Relaxed surfaces of Sn2SiGe3O12 (Cmm2)

Miller indices refer to the conventional cell with roughly a = 6.4 Å, b = 6.4 Å, c = 8.8 Å. A slab's termination, or an adsorbate's site, needn't be the most stable one. Unless it was free, the lattice is the bulk crystal's, which may come from another functional.

A (111) slab (9 Ge, 36 O, 3 Si and 6 Sn atoms), relaxed in r2SCAN with the first 18 atoms held:
54
Lattice="4.4957 0 0 -0.0024 9.9103 0 0 0 25.3689" pbc="T T F"
O 0.88 6.814 11.146
O 1.343 1.959 11.168
Ge 2.249 0.302 11.341
Si 0 5.258 11.342
O 3.695 3.654 11.424
O 3.064 8.51 11.391
O 1.306 4.739 12.542
O 0.904 9.683 12.579
Sn 2.249 2.949 12.689
O 3.616 6.016 12.715
Sn 0 7.854 12.663
O 3.155 1.137 12.783
O 1.432 7.212 13.942
Ge 0.002 0.621 14.026
O 0.803 2.341 14.003
Ge 2.249 5.513 13.994
O 3.192 3.884 14.222
O 3.591 8.863 14.192
O 1.719 3.821 6.973
O 0.486 8.628 7.035
O 3.123 0.909 7.138
O 3.673 6.003 7.255
Ge 2.32 2.33 7.631
Si 4.447 7.29 7.769
Sn 4.401 0.026 8.473
Sn 2.368 5.026 8.479
O 0.934 1.776 8.613
O 1.28 6.74 8.611
O 3.311 3.248 8.829
O 3.475 8.126 8.854
O 1.348 9.25 9.925
O 0.875 4.382 9.978
O 3.562 1.003 10.125
Ge 0.048 2.677 10.068
Ge 2.202 7.552 10.069
O 3.208 5.916 10.171
O 0.906 4.772 15.199
O 1.311 9.823 15.225
Si 4.447 3.207 15.291
Ge 2.295 8.166 15.295
O 3.602 1.616 15.428
O 3.15 6.472 15.405
O 1.128 2.631 16.482
O 1.062 7.565 16.521
O 3.584 4.026 16.657
O 3.187 9.054 16.731
Sn 0.086 5.793 16.833
Sn 2.139 0.875 16.864
Ge 2.169 3.54 17.645
Ge 0.064 8.475 17.726
O 1.407 4.97 18.155
O 0.88 9.883 18.222
O 2.759 2.08 18.366
O 3.926 6.988 18.355

A (100) slab (12 Ge, 48 O, 4 Si and 8 Sn atoms), relaxed in r2SCAN:
72
Lattice="6.3562 0 0 0 8.8319 0 0 0 26.4859" pbc="T T F"
O 0 2.872 7.108
O 0 6.017 7.114
O 0 8.821 7.151
Ge 0 1.471 8.181
Ge 0 7.367 8.238
O 1.974 1.609 8.293
O 4.382 1.609 8.293
Sn 0 4.451 8.296
O 2.075 4.52 8.441
O 4.282 4.52 8.441
O 2.008 7.155 8.351
O 4.348 7.155 8.351
Sn 3.178 8.81 8.518
Ge 3.178 3.009 8.668
Si 3.178 5.882 8.734
O 0 8.829 9.514
O 0 2.885 9.692
O 0 5.958 9.778
O 3.178 5.963 10.406
O 3.178 2.894 10.452
O 3.178 8.819 10.523
Ge 0 2.979 11.526
Si 0 5.896 11.52
Sn 0 8.811 11.528
O 1.292 1.559 11.624
O 5.064 1.559 11.624
O 1.142 4.502 11.65
O 5.214 4.502 11.65
O 1.257 7.208 11.62
O 5.099 7.208 11.62
Ge 3.178 1.463 11.74
Ge 3.178 7.35 11.745
Sn 3.178 4.445 11.808
O 3.178 8.821 12.878
O 3.178 2.845 13.006
O 3.178 6.012 13.04
O 0 6.012 13.446
O 0 2.845 13.48
O 0 8.821 13.608
Ge 0 1.463 14.746
Sn 0 4.445 14.678
Ge 0 7.35 14.741
O 2.036 4.502 14.836
O 4.32 4.502 14.836
O 1.886 1.559 14.862
O 4.47 1.559 14.862
O 1.921 7.208 14.865
O 4.435 7.208 14.865
Ge 3.178 2.979 14.96
Si 3.178 5.896 14.966
Sn 3.178 8.811 14.958
O 0 2.894 16.034
O 0 8.819 15.963
O 0 5.963 16.08
O 3.178 5.958 16.708
O 3.178 2.885 16.794
O 3.178 8.829 16.972
Ge 0 3.009 17.818
Si 0 5.882 17.752
O 1.103 4.52 18.045
O 5.253 4.52 18.045
Sn 0 8.81 17.968
O 1.17 7.155 18.135
O 5.186 7.155 18.135
O 1.204 1.609 18.193
O 5.152 1.609 18.193
Sn 3.178 4.451 18.19
Ge 3.178 7.367 18.247
Ge 3.178 1.471 18.305
O 3.178 8.821 19.335
O 3.178 2.872 19.378
O 3.178 6.017 19.372

A (221) slab (15 Ge, 60 O, 5 Si and 10 Sn atoms), relaxed in r2SCAN with the first 38 atoms held:
90
Lattice="4.4957 0 0 -0.0024 18.2269 0 0 0 26.6041" pbc="T T F"
O 3.153 3.123 11.074
O 0.904 1.748 11.175
Ge 2.247 7.659 11.294
O 3.693 13.839 11.374
O 1.34 12.129 11.497
Sn -0.002 18.209 11.659
O 3.19 6.12 11.875
O 0.801 4.566 12
Ge 2.247 10.551 12.03
O 3.614 16.427 12.114
O 1.304 15.144 12.226
Ge 0 2.893 12.4
O 3.064 8.901 12.453
O 0.88 7.193 12.587
Sn 2.247 13.429 12.763
O 3.591 1.302 12.929
O 1.429 17.863 13.048
Si 0 5.718 13.119
O 3.153 11.682 13.253
O 0.904 10.307 13.354
Ge 2.247 16.218 13.472
O 3.695 4.171 13.552
O 1.343 2.461 13.675
Sn 0 8.541 13.838
O 3.19 14.679 14.053
Ge 2.249 0.883 14.208
O 0.801 13.125 14.178
O 3.616 6.759 14.292
O 1.306 5.476 14.405
Ge 0 11.452 14.579
O 3.064 17.46 14.631
O 0.88 15.752 14.765
Sn 2.249 3.762 14.941
O 3.591 9.861 15.107
O 1.432 8.195 15.227
Si 0 14.277 15.298
O 3.155 2.014 15.431
O 0.907 0.639 15.532
O 1.802 13.217 7.021
O 1.77 16.432 7.744
O 3.165 10.339 7.753
Ge 2.362 11.832 7.957
O 0.507 8.077 8.146
Sn 2.252 14.651 8.403
O 1.409 0.772 8.636
O 3.355 12.977 8.926
O 3.68 5.572 8.991
O 0.954 11.462 9.001
O 1.626 3.507 9.112
Si 4.48 6.921 9.166
Sn 4.442 9.681 9.245
Ge 2.113 17.446 9.171
O 3.348 15.823 9.648
Ge 2.066 1.97 9.82
O 0.895 14.245 9.854
O 3.525 8.004 10.036
O 1.316 6.574 10.103
O 3.164 0.388 10.18
Ge 0.032 12.575 10.291
Sn 2.379 4.825 10.409
O 0.939 16.857 10.449
O 3.567 10.986 10.65
O 1.38 9.327 10.816
Si 0.009 15.391 10.947
Ge 2.254 6.555 15.632
O 3.63 12.702 15.764
O 1.317 10.988 15.955
O 3.262 5.019 16.179
Sn 0.088 17.161 16.163
Ge 2.296 9.409 16.331
O 0.903 3.43 16.448
O 3.627 15.341 16.419
O 1.178 13.921 16.539
Ge 4.317 1.804 16.796
O 3.19 7.763 16.763
O 1.064 6.044 16.985
Sn 2.172 12.278 17.336
Si 4.344 4.49 17.377
O 3.854 0.263 17.48
Ge 2.202 15.084 17.474
O 3.208 10.507 17.602
O 1.419 16.574 17.627
O 1.119 8.95 17.687
O 3.69 3.047 17.932
Sn 0.003 7.252 18.221
O 2.764 13.798 18.513
Ge 0.116 10.093 18.644
O 4.005 5.422 18.73
O 0.924 11.582 18.854
O 4.044 8.701 19.579

A (110) slab (9 Ge, 36 O, 3 Si and 6 Sn atoms), relaxed in r2SCAN with the first 20 atoms held:
54
Lattice="4.4957 0 0 0 8.8319 0 0 0 27.3664" pbc="T T F"
O 3.192 5.983 11.235
O 0.907 1.573 11.636
O 0.803 4.508 11.739
O 0.882 7.199 11.66
Ge 0.002 2.985 12.54
Si 0.002 5.9 12.54
Sn 0.002 8.813 12.54
O 3.697 4.508 13.341
O 3.594 1.573 13.445
O 3.618 7.199 13.42
O 1.308 5.983 13.846
O 1.345 2.881 13.882
O 1.434 8.821 13.971
Ge 2.251 1.483 14.788
Sn 2.251 4.454 14.788
Ge 2.251 7.331 14.788
O 3.069 8.821 15.605
O 3.158 2.881 15.694
O 3.194 5.983 15.731
O 0.909 1.573 16.131
O 0.55 1.604 6.982
O 0.487 7.069 7.077
O 0.79 4.49 7.22
Ge 0.154 3.005 8.024
Sn 4.454 8.783 7.986
Si 0.164 5.804 8.114
O 3.589 4.513 8.749
O 3.441 1.562 8.855
O 3.454 7.22 8.904
O 1.291 2.883 9.438
O 1.251 5.965 9.409
O 1.34 8.818 9.475
Ge 2.232 1.465 10.272
Sn 2.282 4.445 10.308
Ge 2.237 7.353 10.295
O 3.038 8.83 11.12
O 3.168 2.865 11.184
O 0.785 4.503 16.239
O 0.891 7.191 16.167
Ge 4.487 2.993 17.044
Sn 0.037 8.813 17.024
Si 4.486 5.881 17.051
O 3.618 4.502 17.837
O 3.54 1.561 17.877
O 3.569 7.208 17.869
O 1.194 2.866 18.448
O 1.16 5.968 18.383
O 1.328 8.829 18.581
Ge 2.419 1.427 19.297
Sn 2.199 4.435 19.302
Ge 2.389 7.398 19.256
O 3.085 8.817 20.151
O 2.801 2.816 20.333
O 2.717 6.047 20.355
